Relaxed surfaces of Ti12Mn12C5 (F-43m)

Miller indices refer to the conventional cell with roughly a = 11.3 Å. A slab's termination, or an adsorbate's site, needn't be the most stable one. Unless it was free, the lattice is the bulk crystal's, which may come from another functional.

A (111) slab (10 C, 24 Mn and 24 Ti atoms, net moment 15.5 μB), relaxed in r2SCAN with the first 22 atoms held:
58
Lattice="8.1693 0 0 -4.0847 7.0748 0 0 0 26.449" pbc="T T F"
C 0 0 11.222
Ti -1.507 3.846 11.659
Ti 1.507 3.846 11.659
Ti 0 6.457 11.659
C 0 2.44 12.085
Mn 4.085 2.358 12.061
C -1.972 5.855 12.085
C 1.972 5.855 12.085
Ti 1.478 0.853 12.429
Ti 6.691 0.853 12.429
Ti 4.085 5.368 12.429
Mn 4.085 0.84 14.02
Mn 2.77 3.118 14.02
Mn 5.4 3.118 14.02
Ti 0 2.976 14.12
Ti -1.507 5.587 14.12
Ti 1.507 5.587 14.12
Mn 0 0 14.643
C 0 4.717 15.305
Mn 2.047 1.182 15.389
Mn 6.123 1.182 15.389
Mn 4.085 4.712 15.389
Mn 0 3.131 7.23
Mn -1.373 5.509 7.23
Mn 1.373 5.509 7.23
Ti 1.505 0.869 7.653
Ti 6.664 0.869 7.653
Ti 4.085 5.337 7.653
Mn 4.085 2.358 7.818
C 0 0 8.663
Mn -1.999 3.563 8.723
Mn 1.999 3.563 8.723
Mn 0 7.025 8.723
Mn 0 4.717 9.5
Mn 2.787 1.609 10.018
Mn 5.382 1.609 10.018
Ti 0 1.726 10.033
Mn 4.085 3.856 10.018
Ti -2.59 6.212 10.033
Ti 2.59 6.212 10.033
Mn 4.085 2.358 16.166
Ti -1.504 3.848 16.609
Ti 1.504 3.848 16.609
Ti 0 6.453 16.609
Mn 0 1.503 16.783
Mn -2.783 6.324 16.783
Mn 2.783 6.324 16.783
C 0 4.717 17.828
Ti 2.603 1.503 18.245
Ti 5.567 1.503 18.245
Ti 4.085 4.07 18.245
Mn 0 0 18.824
C 4.085 0.106 18.829
C 2.135 3.484 18.829
C 6.035 3.484 18.829
Ti 0 3.028 18.949
Ti -1.463 5.561 18.949
Ti 1.463 5.561 18.949

A (110) slab (15 C, 36 Mn and 36 Ti atoms, net moment 22.9 μB), relaxed in r2SCAN with the first 35 atoms held:
87
Lattice="8.1693 0 0 0 11.5531 0 0 0 26.9774" pbc="T T F"
Mn 4.085 3.802 11.435
Mn 0 4.847 11.458
Ti 1.478 0 11.621
Ti 6.691 0 11.621
Ti 2.577 8.665 11.65
Ti 5.592 8.665 11.65
C 4.085 7.271 12.115
Mn 4.085 1.441 12.189
Mn 0 7.218 12.181
C 0 1.494 12.256
Ti 1.507 2.888 12.72
Ti 6.662 2.888 12.72
Ti 2.607 5.777 12.75
Ti 5.563 5.777 12.75
Mn 0 9.578 12.936
Mn 4.085 10.623 12.912
Ti 0 0.757 14.228
Mn 2.77 0.93 14.228
Mn 5.4 0.93 14.228
Ti 4.085 3.686 14.228
C 1.972 4.283 14.228
C 6.197 4.283 14.228
Ti 0 5.02 14.228
C 4.085 5.777 14.228
Mn 1.292 7.751 14.228
Mn 6.878 7.751 14.228
Ti 4.085 7.867 14.228
Mn 2.047 10.112 14.228
Mn 6.123 10.112 14.228
Mn 0 9.578 15.519
Mn 4.085 10.623 15.543
Ti 1.507 2.888 15.735
Ti 6.662 2.888 15.735
Ti 2.607 5.777 15.705
Ti 5.563 5.777 15.705
Mn 0 9.581 7.301
Ti 1.497 2.846 7.801
Ti 6.672 2.846 7.801
Ti 2.595 5.821 7.804
Ti 5.574 5.821 7.804
C 0 1.431 7.931
Mn 4.085 1.219 8.01
Mn 0 7.28 8.079
C 4.085 7.264 8.065
Ti 1.439 0.015 8.707
Ti 6.731 0.015 8.707
Mn 4.085 3.792 8.715
Mn 0 4.818 8.736
Ti 2.625 8.647 8.696
Ti 5.545 8.647 8.696
Mn 2.778 1.96 10.067
Mn 5.391 1.96 10.067
Mn 1.33 6.691 10.078
Mn 6.839 6.691 10.078
C 2.124 10.066 10.127
C 6.046 10.066 10.127
Ti 0 2.11 10.182
Mn 2.038 4.321 10.205
Mn 6.131 4.321 10.205
Ti 4.085 6.508 10.176
Ti 0 9.445 10.167
Ti 4.085 10.803 10.214
C 0 11.546 10.161
C 0 1.479 16.191
Mn 0 7.179 16.285
C 4.085 7.281 16.282
Mn 4.085 1.451 16.379
Ti 2.506 8.635 16.533
Ti 5.663 8.635 16.533
Ti 1.436 11.543 16.777
Ti 6.733 11.543 16.777
Mn 4.085 3.895 17.085
Mn 0 4.861 17.073
Ti 0 1.907 18.235
Mn 2.037 4.382 18.31
Mn 6.132 4.382 18.31
Ti 4.085 6.955 18.254
Ti 0 9.382 18.301
C 0 11.362 18.316
Mn 2.71 1.918 18.424
Mn 5.46 1.918 18.424
Mn 1.351 6.889 18.42
Mn 6.818 6.889 18.42
Ti 4.085 9.83 18.505
C 2.556 8.469 18.608
C 5.613 8.469 18.608
Mn 0 4.668 19.847

A (311) slab (15 C, 36 Mn and 36 Ti atoms, net moment 28.1 μB), relaxed in r2SCAN with the first 31 atoms held:
87
Lattice="8.1693 0 0 -4.0847 13.5473 0 0 0 26.1611" pbc="T T F"
Ti -2.607 12.21 11.665
Ti 2.607 12.21 11.665
C 0 2.548 11.844
Mn 4.085 7.842 11.789
Mn 4.085 2.466 11.864
Mn -2.038 9.238 11.857
Mn 2.038 9.238 11.857
Mn 0 10.646 11.955
Ti -1.507 6.29 12.067
Ti 1.507 6.29 12.067
C 0 0 12.295
Ti 1.478 1.337 12.925
Ti 6.691 1.337 12.925
Mn 4.085 10.179 12.89
Ti 0 13.225 12.979
Mn 2.77 4.091 13.195
Mn 5.4 4.091 13.195
Ti 0 4.017 13.352
C 0 6.115 13.526
Mn 4.085 6.153 13.602
C -1.972 12.91 13.646
C 1.972 12.91 13.646
Ti 0 8.281 13.888
Mn 2.793 8.232 13.992
Mn 5.376 8.232 13.992
Ti 4.085 12.656 14.185
Mn 4.085 2.109 14.317
Ti -1.507 10.952 14.265
Ti 1.507 10.952 14.265
Ti -1.478 6.053 15.148
Ti 1.478 6.053 15.148
Mn 0 0.829 7.197
Mn 4.085 0.438 8.114
Ti 2.612 4.867 8.336
Ti 5.557 4.867 8.336
Mn 0 8.198 8.336
Mn 1.961 1.92 8.405
Mn 6.208 1.92 8.405
Mn 0 3.365 8.426
C 4.085 6.312 8.546
Ti -2.582 12.542 8.736
Ti 2.582 12.542 8.736
Mn 4.085 2.876 9.33
Ti 2.614 7.448 9.515
Ti 5.555 7.448 9.515
Ti 0 5.784 9.598
Mn -1.365 10.17 9.602
Mn 1.365 10.17 9.602
C 4.085 12.277 10.024
Ti 4.085 10.175 10.071
Mn 0 12.298 10.118
C 2.008 5.542 10.18
C 6.161 5.542 10.18
Mn 2.779 0.835 10.44
Mn 5.39 0.835 10.44
Ti 0 0.925 10.431
Ti 4.085 5.274 10.75
Ti 1.512 3.567 10.805
Ti 6.657 3.567 10.805
Mn 0 8.264 10.822
Mn 0 1.681 15.319
Mn 2.023 3.087 15.34
Mn 6.146 3.087 15.34
Mn 4.085 4.55 15.418
C 0 9.932 15.363
Mn 4.085 9.879 15.366
Ti 2.517 0.161 15.541
Ti 5.652 0.161 15.541
C 0 7.414 15.789
Mn 0 4.091 16.421
Ti 4.085 7.089 16.423
Ti -1.506 8.716 16.367
Ti 1.506 8.716 16.367
Ti 0 11.525 16.683
Mn -2.738 11.386 16.772
Mn 2.738 11.386 16.772
C 4.085 0.034 16.851
Ti 4.085 2.155 17.066
Mn 4.085 13.497 17.05
C 2.158 6.859 17.241
C 6.012 6.859 17.241
Mn 1.341 2.126 17.633
Mn 6.829 2.126 17.633
Ti 2.561 4.87 17.579
Ti 5.609 4.87 17.579
Ti 0 6.476 17.555
C 4.085 3.729 18.226

A (331) slab (20 C, 48 Mn and 48 Ti atoms, net moment 29.4 μB), relaxed in r2SCAN with the first 56 atoms held:
116
Lattice="8.1693 0 0 4.0847 17.8046 0 0 0 27.6686" pbc="T T F"
Mn 5.4 13.087 11.633
Mn 10.939 13.087 11.633
Ti 2.607 6.221 11.733
Ti 5.563 6.221 11.733
Ti 8.169 12.919 11.673
Ti 1.478 0.339 11.96
Ti 6.691 0.339 11.96
Mn 4.085 1.872 12.183
C 8.169 1.939 12.235
Mn 6.123 10.779 12.177
Mn 10.216 10.779 12.177
Ti 1.507 3.403 12.367
Ti 6.662 3.403 12.367
Mn 6.878 8.482 12.719
Mn 9.461 8.482 12.719
Ti 4.085 8.594 12.692
Ti 6.662 15.339 12.651
Ti 9.677 15.339 12.651
C 4.085 6.56 13.172
Ti 8.169 5.823 13.345
Mn 4.085 11.579 13.34
C 8.169 14.089 13.423
Mn 8.169 17.535 13.43
C 1.972 5.105 13.514
C 6.197 5.105 13.514
Mn 4.085 14.052 13.5
Mn 8.169 10.556 13.557
Ti 4.085 4.525 13.651
Mn 4.085 16.523 13.693
Ti 8.169 1.674 14.323
Mn 2.77 1.842 14.284
Mn 5.4 1.842 14.284
Ti 6.691 12.78 14.384
Ti 9.647 12.78 14.384
Ti 2.607 6.899 14.61
Ti 5.563 6.899 14.61
Mn 8.169 8.432 14.833
Mn 6.131 17.339 14.828
Mn 10.207 17.339 14.828
C 4.085 8.498 14.885
Ti 2.577 9.962 15.018
Ti 5.592 9.962 15.018
Ti 1.507 4.094 15.301
Ti 6.662 4.094 15.301
Ti 8.169 15.154 15.343
Mn 5.376 15.041 15.369
Mn 10.962 15.041 15.369
C 8.169 13.119 15.822
Mn 4.085 0.334 15.99
Ti 4.085 12.383 15.996
Mn 4.085 2.807 16.15
C 8.169 2.844 16.073
Mn 8.169 6.29 16.081
C 6.056 11.665 16.165
C 10.282 11.665 16.165
Mn 4.085 17.116 16.207
Ti 1.469 2.053 7.632
Ti 6.7 2.053 7.632
Mn 8.169 4.293 8.02
Mn 4.085 0.724 8.125
C 8.169 0.744 8.083
Mn 4.085 3.371 8.233
Mn 6.795 6.564 8.896
Mn 9.544 6.564 8.896
Ti 4.085 6.247 9.201
Ti 5.552 17.412 9.193
Ti 10.787 17.412 9.193
Mn 2.003 4.189 9.54
Mn 6.166 4.189 9.54
Mn 2.774 1.843 9.968
Mn 5.395 1.843 9.968
Ti 8.169 2.038 10.068
Ti 2.569 8.692 10.184
Ti 5.6 8.692 10.184
C 4.085 17.767 10.547
Mn 4.085 10.945 10.646
Mn 8.169 4.987 10.697
Mn 4.085 3.968 10.831
C 4.085 7.516 10.774
C 6.227 16.197 10.807
C 10.111 16.197 10.807
Ti 8.169 17.038 10.771
Mn 8.169 7.432 10.856
Mn 8.169 9.988 10.932
Ti 4.085 15.784 11.128
Ti 8.169 11.091 16.185
Mn 4.085 5.259 16.409
Ti 4.085 8.039 16.818
Ti 1.505 1.515 16.938
Ti 6.665 1.515 16.938
Mn 6.818 8.459 17.016
Mn 9.52 8.459 17.016
Ti 6.689 13.483 17.159
Ti 9.65 13.483 17.159
Mn 2.009 6.039 17.473
Mn 6.16 6.039 17.473
Mn 4.085 14.877 17.547
C 8.169 15.013 17.641
Ti 6.687 16.512 17.565
Ti 9.651 16.512 17.565
Ti 8.169 3.877 17.945
Mn 2.779 3.745 18.13
Mn 5.39 3.745 18.13
C 8.169 1.808 18.391
Ti 4.085 1.078 18.525
Mn 8.169 6.812 18.784
Ti 4.085 17.615 18.756
C 2.138 0.283 18.851
C 6.031 0.283 18.851
Mn 4.085 5.882 19.011
Ti 1.473 2.084 19.767
Ti 6.696 2.084 19.767
Ti 1.466 4.963 20.124
Ti 6.704 4.963 20.124
Mn 4.085 3.56 20.277
C 8.169 3.584 20.289
